Relaxed structures: Pnma YScO3(001) on I-42d CuGaSe2(110)

2 cells of YScO3(001) on 2 of CuGaSe2(110), with [010] along [1-10]; the film is strained by +0.3% and −3.4% in the plane and +1.4% along its normal. The learned potential PET-MAD placed the film on the substrate, for up to three pairs of terminations. DFT then relaxed up to 6 Å on each side of the interface, with the rest of the substrate held and the rest of the film rigid, and the same atoms of each slab alone.

The interface (24 Cu, 24 Ga, 84 O, 28 Sc, 48 Se and 28 Y atoms), relaxed in r2SCAN+rVV10:
236
Lattice="4.6083 6.4309 0 -8.9742 6.4309 0 0 0 56" pbc="T T F"
Se -3.401 2.473 6.99
Se -5.584 8.904 6.99
Se -7.938 5.701 7.332
Se -1.146 5.7 7.332
Cu -1.494 3.41 7.936
Ga -5.898 6.819 7.91
Ga 0.893 6.819 7.91
Cu -3.676 9.841 7.936
Cu -6.474 9.459 9.132
Cu 0.317 9.459 9.132
Se 0.098 2.423 9.345
Se -4.485 5.522 9.34
Se 2.306 5.522 9.34
Ga -2.25 6.434 9.329
Ga 4.541 6.435 9.329
Se -2.085 8.853 9.345
Ga -1.067 3.226 11.3
Se -7.863 5.647 11.32
Se -1.071 5.647 11.32
Cu -5.586 6.423 11.285
Cu 1.205 6.423 11.285
Se -5.537 8.832 11.276
Se 1.254 8.832 11.276
Ga -3.25 9.657 11.3
Cu 0 0 13.279
Se 0.021 2.399 13.294
Ga -4.487 3.215 13.279
Ga 2.304 3.215 13.279
Se -4.448 5.639 13.263
Se 2.343 5.639 13.263
Cu -2.183 6.431 13.279
Se -2.161 8.83 13.294
Se -1.07 5.615 15.241
Se -3.253 12.045 15.241
Se -3.356 2.424 15.272
Cu -1.091 3.215 15.256
Ga -5.579 6.431 15.256
Ga 1.213 6.431 15.256
Se -5.539 8.855 15.272
Cu -3.274 9.646 15.256
Ga 0 0 17.234
Se 0.039 2.424 17.219
Cu -4.487 3.215 17.234
Cu 2.304 3.215 17.234
Se -4.466 5.615 17.25
Se 2.326 5.615 17.25
Ga -2.183 6.431 17.234
Se -2.144 8.855 17.219
Ga -1.091 3.215 19.212
Se -7.843 5.639 19.228
Se -1.052 5.639 19.228
Cu -5.579 6.431 19.212
Cu 1.213 6.431 19.212
Se -5.557 8.83 19.197
Se 1.234 8.83 19.197
Ga -3.274 9.646 19.212
Cu 0 0 21.19
Se 0.021 2.399 21.205
Ga -4.487 3.215 21.19
Ga 2.304 3.215 21.19
Se -4.448 5.639 21.175
Se 2.343 5.639 21.175
Cu -2.183 6.431 21.19
Se -2.161 8.83 21.205
Se -3.356 2.424 23.183
Cu -1.091 3.215 23.168
Se -1.07 5.615 23.153
Ga -5.579 6.431 23.168
Ga 1.213 6.431 23.168
Se -5.539 8.855 23.183
Cu -3.274 9.646 23.168
Se -3.253 12.045 23.153
Se 0.048 2.424 25.113
Cu 2.3 3.226 25.131
Cu -4.489 3.26 25.123
Se -2.124 8.858 25.113
Se -4.472 5.644 25.178
Se 2.333 5.613 25.155
Ga -8.967 6.431 25.15
Ga -2.182 6.429 25.151
Se -3.346 2.398 27.046
Ga -1.052 3.22 27.111
Se -1.033 5.645 27.138
Se -7.82 5.652 27.144
Cu 1.224 6.437 27.106
Se -5.547 8.818 27.076
Ga -3.275 9.661 27.077
Cu -5.535 6.403 27.21
Ga 0.131 9.627 28.991
Ga -6.5 9.871 28.999
Se 0.096 2.457 29.109
Se 2.271 5.8 29.143
Cu -2.122 6.378 29.132
Se -2.206 8.851 29.086
Cu -4.343 12.771 29.128
Se -4.468 5.629 29.192
O 0.851 8.965 30.584
O -5.699 9.287 30.585
O -1.049 6.03 30.835
O -3.528 12.023 30.847
Y -1.655 3.792 31.303
Y -6.238 6.924 31.295
Y 0.883 6.866 31.628
Y -3.7 9.926 31.639
Sc -0.444 0.387 31.919
O 1.06 1.754 31.856
Sc -2.609 6.835 31.925
Sc 1.812 3.634 31.974
Sc -4.931 3.702 31.967
O -3.323 4.933 32.006
O 2.621 5.487 32.345
O -1.831 8.753 32.256
O -1.824 1.881 32.51
O -4.456 7.681 32.501
O 0.007 4.233 32.708
O -6.072 5.215 32.714
O 0.453 7.052 33.733
O -4.005 10.295 33.732
O -4.285 3.32 33.766
O -2.166 6.365 33.787
O -8.757 6.592 33.764
O -6.617 9.501 33.753
Y 0.383 2.277 34.395
Y -4.099 5.446 34.389
Sc -2.796 2.074 34.459
Sc -7.272 5.329 34.477
Sc -0.496 5.326 34.473
Sc -4.946 8.531 34.468
Y 3.184 5.12 34.638
Y -1.309 8.345 34.639
O -1.425 3.531 35.091
O -5.862 6.766 35.105
O 1.141 4.814 35.601
O 2.802 7.136 35.608
O -3.332 8.071 35.625
O -1.673 10.372 35.611
O -1.037 6.374 36.175
O 0.64 8.714 36.175
O -5.525 9.59 36.175
O -3.847 11.929 36.175
O 0.861 1.921 36.532
O -3.626 5.137 36.532
Y 0.928 6.737 37.141
Y -3.559 9.953 37.141
Sc -0.536 0.49 37.238
Sc -5.024 3.705 37.238
Sc 1.769 3.706 37.239
Sc -2.719 6.922 37.239
Y -1.879 3.889 37.337
Y -6.366 7.105 37.337
O 2.676 5.487 37.945
O -1.811 8.703 37.945
O -1.589 1.912 38.304
O 0.087 4.252 38.303
O -6.076 5.127 38.304
O -4.4 7.467 38.303
O -3.835 3.518 38.92
O -2.157 5.859 38.92
O -8.322 6.733 38.92
O -6.644 9.075 38.92
O 0.432 7.095 39.279
O -4.055 10.311 39.279
Y 0.364 2.281 39.888
Y -4.122 5.497 39.888
Sc -2.78 2.097 39.985
Sc -7.267 5.312 39.985
Sc -0.476 5.314 39.984
Sc -4.963 8.529 39.984
Y 3.172 5.129 40.082
Y -1.315 8.345 40.082
O -1.384 3.529 40.691
O -5.871 6.744 40.691
O 1.205 4.766 41.049
O 2.882 7.106 41.05
O -3.282 7.982 41.049
O -1.605 10.322 41.05
O -1.037 6.374 41.668
O 0.64 8.714 41.668
O -5.525 9.59 41.668
O -3.847 11.929 41.668
O 0.861 1.921 42.025
O -3.626 5.137 42.025
Y 0.928 6.737 42.633
Y -3.559 9.953 42.633
Sc -0.536 0.49 42.731
Sc -5.024 3.705 42.731
Sc 1.769 3.706 42.731
Sc -2.719 6.922 42.731
Y -1.879 3.889 42.83
Y -6.366 7.105 42.83
O 2.676 5.487 43.437
O -1.811 8.703 43.437
O -1.589 1.912 43.797
O 0.087 4.252 43.796
O -6.076 5.127 43.797
O -4.4 7.467 43.796
O -3.816 3.551 44.39
O -2.183 5.829 44.391
O -8.303 6.766 44.39
O -6.67 9.045 44.391
O 0.424 7.102 44.753
O -4.063 10.317 44.753
Y 0.355 2.285 45.377
Y -4.132 5.501 45.377
Sc -2.824 2.101 45.462
Sc -7.311 5.317 45.462
Sc -0.493 5.352 45.464
Sc -4.98 8.568 45.464
Y 3.168 5.132 45.614
Y -1.319 8.348 45.614
O -1.379 3.527 46.143
O -5.866 6.742 46.143
O 1.166 4.709 46.487
O 2.917 7.163 46.49
O -3.321 7.925 46.487
O -1.57 10.378 46.49
O -1.117 6.449 47.081
O 0.543 8.772 47.079
O -5.604 9.665 47.081
O -3.944 11.988 47.079
O 0.886 1.903 47.959
O -3.601 5.119 47.959
Sc -0.72 0.545 48.228
Sc -5.208 3.761 48.228
Y -1.763 3.804 48.244
Sc 1.658 3.863 48.231
Y 0.851 6.8 48.204
Y -6.25 7.019 48.244
Sc -2.829 7.079 48.231
Y -3.636 10.015 48.204
O 2.734 5.447 48.802
O -1.753 8.662 48.802
O -2.111 1.817 49.014
O 0.007 4.771 49.015
O -6.598 5.032 49.014
O -4.48 7.986 49.015

The strained slab of Pnma YScO3(001) alone (84 O, 28 Sc and 28 Y atoms), relaxed in r2SCAN+rVV10:
140
Lattice="4.6083 6.4309 0 -8.9742 6.4309 0 0 0 32" pbc="T T F"
O 0.383 2.272 7.011
O -0.875 5.823 6.998
O 1.225 8.751 7
O -5.526 9.072 6.957
O -3.348 12.116 6.955
O -3.474 5.035 7.421
Y -1.518 3.635 7.483
Sc -0.367 0.482 7.727
Sc 1.838 3.556 7.727
Y -3.699 10.067 7.681
Sc -4.774 3.586 7.819
Sc -2.521 6.733 7.818
Y 0.875 6.784 7.784
Y -6.297 7.059 7.929
O -1.873 8.755 7.858
O 2.704 5.476 8.026
O -1.494 1.841 8.947
O 0.19 4.19 8.946
O -5.975 5.073 8.885
O -4.314 7.388 8.886
O -8.267 6.748 9.427
O -6.639 9.015 9.423
O -4.137 3.338 9.68
O -2.078 6.209 9.678
O -4.095 10.346 9.798
O 0.51 7.048 9.877
Y 0.356 2.289 10.414
Y -4.094 5.481 10.366
Sc -2.746 2.117 10.533
Sc -7.221 5.293 10.535
Sc -0.474 5.284 10.532
Sc -4.923 8.501 10.533
Y 3.163 5.15 10.632
Y -1.254 8.312 10.675
O -1.411 3.558 11.23
O -5.844 6.733 11.22
O 1.23 4.782 11.603
O 2.89 7.097 11.603
O -3.273 8.056 11.634
O -1.662 10.305 11.635
O -1.036 6.382 12.211
O 0.641 8.721 12.211
O -5.523 9.597 12.211
O -3.846 11.936 12.211
O 0.863 1.928 12.568
O -3.624 5.144 12.568
Y 0.93 6.745 13.177
Y -3.557 9.96 13.177
Sc -0.535 0.497 13.274
Sc -5.022 3.712 13.274
Sc 1.77 3.713 13.274
Sc -2.717 6.929 13.274
Y -1.878 3.897 13.373
Y -6.365 7.112 13.373
O 2.678 5.495 13.981
O -1.809 8.71 13.981
O -1.587 1.919 14.34
O 0.089 4.259 14.339
O -6.075 5.134 14.34
O -4.398 7.474 14.339
O -3.833 3.525 14.956
O -2.155 5.866 14.956
O -8.321 6.741 14.956
O -6.642 9.082 14.956
O 0.434 7.102 15.315
O -4.053 10.318 15.315
Y 0.366 2.288 15.924
Y -4.121 5.504 15.924
Sc -2.779 2.104 16.021
Sc -7.266 5.32 16.021
Sc -0.474 5.321 16.02
Sc -4.961 8.536 16.02
Y 3.174 5.136 16.117
Y -1.313 8.352 16.117
O -1.382 3.536 16.727
O -5.869 6.752 16.727
O 1.206 4.774 17.085
O 2.884 7.114 17.085
O -3.281 7.989 17.085
O -1.603 10.329 17.085
O -1.036 6.382 17.704
O 0.641 8.721 17.704
O -5.523 9.597 17.704
O -3.846 11.936 17.704
O 0.863 1.928 18.061
O -3.624 5.144 18.061
Y 0.93 6.745 18.669
Y -3.557 9.96 18.669
Sc -0.535 0.497 18.767
Sc -5.022 3.712 18.767
Sc 1.77 3.713 18.767
Sc -2.717 6.929 18.767
Y -1.878 3.897 18.865
Y -6.365 7.112 18.865
O 2.678 5.495 19.473
O -1.809 8.71 19.473
O -1.587 1.919 19.833
O 0.089 4.259 19.832
O -6.075 5.134 19.833
O -4.398 7.474 19.832
O -3.814 3.558 20.426
O -2.182 5.837 20.427
O -8.301 6.774 20.426
O -6.669 9.052 20.427
O 0.425 7.109 20.789
O -4.062 10.325 20.789
Y 0.357 2.293 21.413
Y -4.13 5.508 21.413
Sc -2.822 2.108 21.498
Sc -7.309 5.324 21.498
Sc -0.491 5.359 21.5
Sc -4.978 8.575 21.5
Y 3.169 5.139 21.649
Y -1.318 8.355 21.649
O -1.378 3.534 22.179
O -5.865 6.749 22.179
O 1.168 4.716 22.523
O 2.918 7.17 22.526
O -3.32 7.932 22.523
O -1.569 10.386 22.526
O -1.115 6.457 23.116
O 0.545 8.78 23.115
O -5.603 9.672 23.116
O -3.942 11.995 23.115
O 0.888 1.911 23.995
O -3.599 5.126 23.995
Y 0.853 6.807 24.24
Y -3.635 10.022 24.24
Sc -0.719 0.552 24.265
Sc -5.206 3.768 24.265
Y -1.762 3.811 24.28
Sc 1.66 3.87 24.267
Y -6.249 7.027 24.28
Sc -2.827 7.086 24.267
O 2.735 5.454 24.838
O -1.752 8.669 24.838
O -2.109 1.824 25.05
O -6.596 5.039 25.05
O 0.009 4.778 25.051
O -4.479 7.993 25.051
